Relaxed surfaces of AsIZn2 (Pna21)

Miller indices refer to the conventional cell with roughly a = 7.3 Å, b = 8.5 Å, c = 20.8 Å. A slab's termination, or an adsorbate's site, needn't be the most stable one. Unless it was free, the lattice is the bulk crystal's, which may come from another functional.

A (013) slab (24 As, 24 I and 48 Zn atoms), relaxed in r2SCAN+rVV10 with the first 42 atoms held:
96
Lattice="7.3172 0 0 0 32.7975 0 0 0 23.9365" pbc="T T F"
As 6.706 2.986 9.816
As 4.245 8.446 9.825
As 1.866 13.906 9.812
As 4.27 19.385 9.816
As 6.731 24.845 9.825
As 1.792 30.304 9.812
Zn 0.787 4.771 10.484
Zn 5.645 10.232 10.485
Zn 0.467 15.688 10.478
Zn 2.872 21.169 10.484
Zn 5.33 26.631 10.485
Zn 3.192 32.087 10.478
As 3.047 4.622 11.155
As 0.586 10.081 11.162
As 5.525 15.562 11.167
As 0.612 21.021 11.155
As 3.073 26.48 11.162
As 5.451 31.961 11.167
Zn 6.535 1.252 11.411
Zn 4.08 6.728 11.439
Zn 1.577 12.207 11.436
Zn 4.441 17.65 11.411
Zn 6.896 23.127 11.439
Zn 2.081 28.606 11.436
I 1.823 0.799 12.498
I 6.704 6.251 12.505
I 4.236 11.711 12.502
I 1.836 17.197 12.498
I 4.272 22.65 12.505
I 6.74 28.11 12.502
Zn 2.876 3.403 13.171
Zn 0.421 8.84 13.167
Zn 5.236 14.306 13.153
Zn 0.782 19.802 13.171
Zn 3.237 25.239 13.167
Zn 5.74 30.705 13.153
I 5.482 2.427 13.83
I 3.045 7.889 13.845
I 5.494 18.826 13.83
I 0.613 24.287 13.845
I 0.578 13.359 13.851
I 3.081 29.758 13.851
I 4.361 5.008 7.09
I 1.667 10.458 7.092
I 4.153 15.938 7.091
I 6.615 21.407 7.09
I 1.991 26.857 7.092
I 6.823 32.337 7.091
I 3.113 1.265 8.424
Zn 0.48 1.518 8.384
I 0.652 6.714 8.43
Zn 5.343 6.973 8.397
I 5.398 12.206 8.415
Zn 0.718 12.436 8.414
I 0.546 17.664 8.424
Zn 3.179 17.916 8.384
I 3.006 23.112 8.43
Zn 5.633 23.372 8.397
I 5.577 28.605 8.415
Zn 2.94 28.835 8.414
Zn 4.388 3.56 9.477
Zn 1.931 9.037 9.464
Zn 4.178 14.514 9.483
Zn 6.588 19.958 9.477
Zn 1.727 25.436 9.464
Zn 6.798 30.912 9.483
Zn 4.338 10.253 15.017
Zn 1.833 15.704 15.008
Zn 6.637 26.652 15.017
Zn 1.826 32.103 15.008
Zn 6.767 4.601 15.121
As 6.647 9.565 15.143
As 4.145 15.019 15.138
Zn 4.209 21 15.121
As 4.329 25.964 15.143
As 6.831 31.418 15.138
As 1.812 4.084 15.184
As 1.847 20.483 15.184
Zn 3.602 5.502 15.772
Zn 0.057 21.901 15.772
Zn 1.159 10.769 15.966
Zn 5.986 16.197 15.971
Zn 2.499 27.168 15.966
Zn 4.99 32.596 15.971
Zn 2.466 2.104 16.208
Zn 6.226 7.536 16.189
Zn 3.691 13.013 16.21
Zn 1.192 18.503 16.208
Zn 4.75 23.934 16.189
Zn 7.284 29.412 16.21
As 2.938 0 17.015
As 5.588 5.483 16.995
As 3.213 10.917 17.025
As 0.721 16.399 17.015
As 5.388 21.882 16.995
As 0.446 27.316 17.025

A (110) slab (24 As, 24 I and 48 Zn atoms), relaxed in r2SCAN+rVV10:
96
Lattice="11.1864 0 0 0 20.7683 0 0 0 25.9499" pbc="T T F"
I 2.176 3.355 7.097
I 4.394 7.011 7.67
As 6.905 10.374 7.661
I 6.918 0.082 7.867
Zn 2.11 5.762 7.905
I 9.246 3.456 8.442
Zn 4.732 10.059 8.429
I 9.168 17.363 8.531
As 0.299 13.987 8.573
Zn 6.804 2.5 8.846
As 0.353 6.892 8.952
Zn 7.012 12.281 8.964
Zn 9.353 6.058 9.237
Zn 8.901 19.811 9.283
Zn 0.901 9.112 9.429
As 4.987 17.379 9.42
I 2.803 20.764 9.485
As 2.752 10.533 9.568
Zn 2.837 2.674 9.724
Zn 7.482 9.228 9.664
Zn 1.945 12.773 9.698
Zn 0.457 15.998 9.737
As 5.077 3.513 10.02
Zn 5.495 5.847 9.975
Zn 6.884 16.172 10.032
Zn 9.896 13.561 10.252
As 7.539 6.973 10.379
As 7.564 13.935 10.504
Zn 5.301 19.403 10.539
I 10.001 10.39 10.73
As 10.015 0.093 11.041
Zn 10.336 2.449 10.959
Zn 1.051 5.905 11.067
Zn 0.915 19.718 11.145
Zn 3.566 16.81 11.21
As 1.229 3.536 11.274
As 1.266 17.394 11.421
I 3.571 6.981 11.83
Zn 3.304 9.846 11.795
I 3.604 13.916 11.772
Zn 5.84 2.409 11.99
As 6.041 0.044 12.282
I 6.025 10.42 12.269
Zn 6.381 13.235 12.45
Zn 8.033 6.431 12.637
Zn 8.322 20.203 12.603
I 8.381 3.552 12.727
I 8.419 17.359 12.755
I 10.781 6.975 13.195
I 10.819 13.936 13.223
Zn 10.878 9.819 13.347
Zn 11.167 16.816 13.313
Zn 1.633 2.851 13.499
I 1.989 0.036 13.681
As 1.973 10.428 13.667
Zn 2.174 12.793 13.96
I 4.443 17.365 14.12
I 4.41 3.532 14.178
Zn 4.71 20.23 14.155
As 6.748 7.01 14.529
Zn 4.448 6.426 14.74
As 6.785 13.92 14.676
Zn 7.099 9.334 14.805
As 9.185 10.477 14.909
Zn 6.963 16.289 14.883
Zn 8.864 12.834 14.991
I 9.199 0.006 15.22
As 0.45 3.55 15.446
Zn 2.713 9.018 15.411
As 0.475 17.357 15.571
Zn 9.304 3.177 15.698
Zn 1.13 5.788 15.918
As 2.937 13.897 15.93
Zn 2.519 16.231 15.975
Zn 7.557 5.614 16.213
Zn 5.177 13.058 16.226
Zn 6.069 2.389 16.252
Zn 0.532 19.613 16.286
As 5.262 0.148 16.382
As 3.027 6.995 16.53
I 5.211 10.38 16.465
Zn 7.113 19.496 16.52
Zn 10.3 9.427 16.667
Zn 9.847 16.443 16.712
Zn 1.002 1.897 16.986
As 7.661 17.276 16.997
Zn 1.21 12.884 17.104
As 7.715 3.603 17.377
I 10.033 6.979 17.419
I 9.954 13.84 17.508
Zn 3.282 20.443 17.521
Zn 5.904 16.147 18.045
I 1.096 10.466 18.083
I 3.62 17.395 18.28
As 1.109 20.759 18.289
I 5.838 13.739 18.852

A (013) slab (24 As, 24 I and 48 Zn atoms), relaxed in r2SCAN+rVV10 with the first 42 atoms held:
96
Lattice="7.3172 0 0 0 32.7975 0 0 0 23.9507" pbc="T T F"
I 4.236 5.162 10.104
I 1.836 10.649 10.1
I 4.272 16.101 10.107
I 6.74 21.561 10.104
I 1.823 27.047 10.1
I 6.704 32.5 10.107
Zn 0.421 2.291 10.769
Zn 5.236 7.757 10.755
Zn 0.782 13.253 10.773
Zn 3.237 18.69 10.769
Zn 5.74 24.156 10.755
Zn 2.876 29.652 10.773
I 3.045 1.34 11.447
I 5.494 12.277 11.432
I 0.613 17.739 11.447
I 5.482 28.676 11.432
I 0.578 6.81 11.453
I 3.081 23.209 11.453
Zn 4.445 3.615 12.498
Zn 1.987 9.08 12.503
Zn 4.125 14.555 12.512
Zn 6.531 20.013 12.498
Zn 1.672 25.479 12.503
Zn 6.85 30.954 12.512
As 6.706 2.986 12.776
As 4.245 8.446 12.785
As 1.866 13.906 12.772
As 4.27 19.385 12.776
As 6.731 24.845 12.785
As 1.792 30.304 12.772
Zn 0.787 4.771 13.444
Zn 5.645 10.232 13.445
Zn 0.467 15.688 13.438
Zn 2.872 21.169 13.444
Zn 5.33 26.631 13.445
Zn 3.192 32.087 13.438
As 3.047 4.622 14.115
As 0.586 10.081 14.123
As 5.525 15.562 14.127
As 0.612 21.021 14.115
As 3.073 26.48 14.123
As 5.451 31.961 14.127
As 4.341 1.592 6.923
As 1.752 7.06 6.911
As 4.173 12.55 6.905
As 6.635 17.99 6.923
As 1.907 23.459 6.911
As 6.802 28.949 6.905
Zn 2.46 2.627 7.744
Zn 6.059 13.571 7.737
Zn 1.199 19.026 7.744
Zn 4.917 29.97 7.737
Zn 3.583 8.138 7.793
Zn 0.075 24.536 7.793
Zn 5.852 3.009 7.948
Zn 0.168 8.426 7.889
Zn 2.66 13.961 7.939
Zn 5.124 19.408 7.948
Zn 3.491 24.825 7.889
Zn 0.999 30.359 7.939
As 0.632 3.595 8.8
As 5.448 9.098 8.807
As 0.564 14.548 8.795
As 3.027 19.994 8.8
As 5.528 25.497 8.807
As 3.095 30.947 8.795
Zn 1.588 5.802 8.949
Zn 4.364 11.26 8.916
Zn 2.07 22.2 8.949
Zn 6.611 27.659 8.916
Zn 4.132 0.326 8.952
Zn 6.844 16.725 8.952
Zn 6.548 1.297 14.482
Zn 4.157 6.737 14.465
Zn 1.665 12.209 14.459
Zn 4.428 17.696 14.482
Zn 6.819 23.135 14.465
Zn 1.993 28.608 14.459
I 1.788 0.703 15.525
Zn 3.363 2.82 15.55
I 6.713 6.163 15.525
I 4.242 11.622 15.527
I 1.871 17.102 15.525
Zn 0.295 19.219 15.55
I 4.262 22.561 15.525
I 6.734 28.021 15.527
Zn 0.965 8.289 15.553
Zn 5.796 13.751 15.568
Zn 2.694 24.687 15.553
Zn 5.18 30.15 15.568
I 5.485 2.257 16.862
I 3.085 7.712 16.853
I 0.607 13.146 16.862
I 5.491 18.655 16.862
I 0.573 24.111 16.853
I 3.052 29.545 16.862

A (010) slab (24 As, 24 I and 48 Zn atoms), relaxed in r2SCAN+rVV10:
96
Lattice="7.3172 0 0 0 20.7683 0 0 0 29.7392" pbc="T T F"
As 0.435 3.498 6.94
As 5.674 10.415 6.876
As 0.679 17.326 6.933
I 5.41 20.766 7.445
I 3.131 6.941 7.468
I 3.022 13.784 7.463
Zn 2.378 4.437 7.837
Zn 3.74 11.261 7.87
Zn 6.047 18.24 7.851
Zn 5.839 8.465 8.137
Zn 0.818 1.551 8.153
Zn 0.302 15.394 8.161
Zn 6.691 11.679 8.591
Zn 6.772 4.7 8.726
Zn 1.534 18.573 8.745
I 4.255 3.44 9.525
I 1.855 10.356 9.535
I 4.182 17.274 9.529
As 1.843 -0.001 9.578
As 6.768 6.902 9.605
As 6.67 13.819 9.596
Zn 4.157 0.469 9.844
Zn 1.762 7.422 9.843
Zn 4.357 14.329 9.824
Zn 0.463 0.533 11.442
Zn 5.363 7.422 11.458
Zn 0.748 14.34 11.456
I 5.484 10.313 11.65
I 0.598 3.388 11.651
As 3.088 6.841 11.71
As 3.031 13.778 11.704
I 0.553 17.215 11.654
As 5.508 20.7 11.71
Zn 3.158 4.507 12.075
Zn 2.955 11.45 12.115
Zn 5.286 18.367 12.063
Zn 4.404 1.063 13.466
Zn 2.077 7.996 13.498
Zn 4.088 14.907 13.485
As 4.281 3.389 13.825
I 6.759 6.825 13.821
As 1.765 10.317 13.814
I 6.675 13.754 13.824
As 4.202 17.236 13.828
I 1.819 20.69 13.825
Zn 6.57 3.953 14.067
Zn 6.789 10.87 14.071
Zn 1.913 17.798 14.062
Zn 2.911 3.953 15.672
Zn 3.13 10.87 15.668
Zn 5.571 17.798 15.677
As 0.623 3.389 15.915
I 3.101 6.825 15.918
As 5.423 10.317 15.925
I 3.016 13.754 15.915
As 0.543 17.236 15.911
I 5.478 20.69 15.914
Zn 5.735 7.996 16.241
Zn 0.746 1.063 16.273
Zn 0.429 14.907 16.254
Zn 6.613 11.45 17.625
Zn 6.816 4.507 17.664
Zn 1.628 18.367 17.677
As 6.747 6.841 18.029
As 6.689 13.778 18.035
As 1.85 20.7 18.029
I 4.257 3.388 18.088
I 1.825 10.313 18.09
I 4.212 17.215 18.085
Zn 4.122 0.533 18.297
Zn 1.705 7.422 18.281
Zn 4.407 14.34 18.283
Zn 0.499 0.469 19.895
Zn 5.42 7.422 19.896
Zn 0.698 14.329 19.915
As 3.11 6.902 20.134
As 3.012 13.819 20.143
As 5.501 -0.001 20.161
I 0.596 3.44 20.214
I 5.514 10.356 20.204
I 0.524 17.274 20.21
Zn 3.114 4.7 21.013
Zn 5.192 18.573 20.994
Zn 3.032 11.679 21.148
Zn 4.477 1.551 21.587
Zn 2.18 8.465 21.602
Zn 3.96 15.394 21.578
Zn 6.037 4.437 21.902
Zn 0.082 11.261 21.869
Zn 2.388 18.24 21.888
I 6.789 6.941 22.272
I 6.68 13.784 22.276
I 1.751 20.766 22.294
As 4.093 3.498 22.8
As 4.337 17.326 22.806
As 2.016 10.415 22.863

A (012) slab (24 As, 24 I and 48 Zn atoms), relaxed in r2SCAN+rVV10 with the first 36 atoms held:
96
Lattice="7.3172 0 0 0 26.7899 0 0 0 27.0139" pbc="T T F"
As 5.451 1.978 11.125
I 5.494 15.366 11.108
Zn 1.987 12.02 11.518
Zn 0.787 7.609 11.578
As 4.245 11.342 11.667
Zn 3.237 21.782 11.74
I 6.74 24.728 11.664
Zn 6.535 3.976 11.782
As 3.047 7.329 12.206
I 0.613 20.714 12.215
Zn 4.125 17.382 12.621
Zn 5.645 12.96 12.671
As 1.866 16.694 12.746
Zn 5.74 0.35 12.821
I 1.823 3.314 12.757
Zn 4.08 9.336 12.905
As 0.586 12.676 13.305
I 3.081 26.073 13.314
Zn 6.531 22.733 13.699
Zn 0.467 18.307 13.756
As 4.27 22.061 13.847
Zn 2.876 5.731 13.937
I 6.704 8.655 13.854
Zn 1.577 14.705 13.998
I 5.482 4.643 14.388
As 5.525 18.045 14.405
Zn 1.672 1.297 14.797
As 6.731 0.62 14.947
I 4.236 14.005 14.943
Zn 2.872 23.676 14.857
Zn 0.421 11.059 15.02
Zn 4.441 20.043 15.062
I 3.045 9.992 15.495
As 0.612 23.397 15.485
Zn 6.85 6.66 15.901
Zn 5.33 2.237 15.951
As 4.256 16.456 6.651
I 6.797 3.267 7.186
Zn 3 11.649 7.203
Zn 0.557 11.846 7.431
As 5.379 12.239 7.534
I 5.628 26.104 7.528
Zn 6.098 17.239 7.796
Zn 4.666 14.476 7.897
As 6.655 21.863 7.862
Zn 2.665 17.442 8.032
Zn 3.386 -0.002 8.338
I 4.221 8.589 8.327
Zn 1.234 22.694 8.848
I 3.071 4.591 8.855
Zn 0.453 4.944 8.92
As 0.608 18.008 9.01
Zn 5.21 23.173 9.134
Zn 6.72 1.446 9.164
Zn 5.183 10.918 9.545
I 1.767 14.026 9.476
Zn 6.887 20.133 9.509
As 1.669 0.717 9.65
I 0.553 10.007 10.05
As 3.054 23.49 10.058
Zn 4.342 6.795 10.287
Zn 3.181 2.379 10.533
I 4.282 19.413 10.512
As 6.61 6.043 10.602
Zn 0.727 16.322 10.715
Zn 1.985 25.475 10.891
I 1.8 19.47 15.894
As 1.794 5.952 16.029
Zn 5.255 16.369 16.058
Zn 6.902 25.417 16.242
As 3.057 2.036 16.575
I 0.624 15.448 16.743
Zn 3.061 7.663 17.11
As 6.733 11.282 17.161
I 4.272 24.679 17.172
Zn 4.462 11.991 17.304
Zn 0.768 21.893 17.327
Zn 1.97 4.021 17.407
As 5.39 7.373 17.643
I 5.27 20.725 17.642
Zn 2.697 26.779 17.617
Zn 1.206 12.491 18.084
Zn 2.001 17.718 18.088
Zn 6.907 9.131 18.153
As 4.25 16.833 18.189
I 6.744 3.168 18.277
Zn 5.221 5.297 18.684
Zn 3.769 14.653 18.828
Zn 3.101 21.053 18.845
I 0.616 25.851 18.794
Zn 6.091 18.096 18.976
I 1.83 8.561 19.348
As 3.212 12.468 19.268
As 0.984 21.224 19.662
I 3.112 4.407 19.878
As 0.826 18.748 19.924
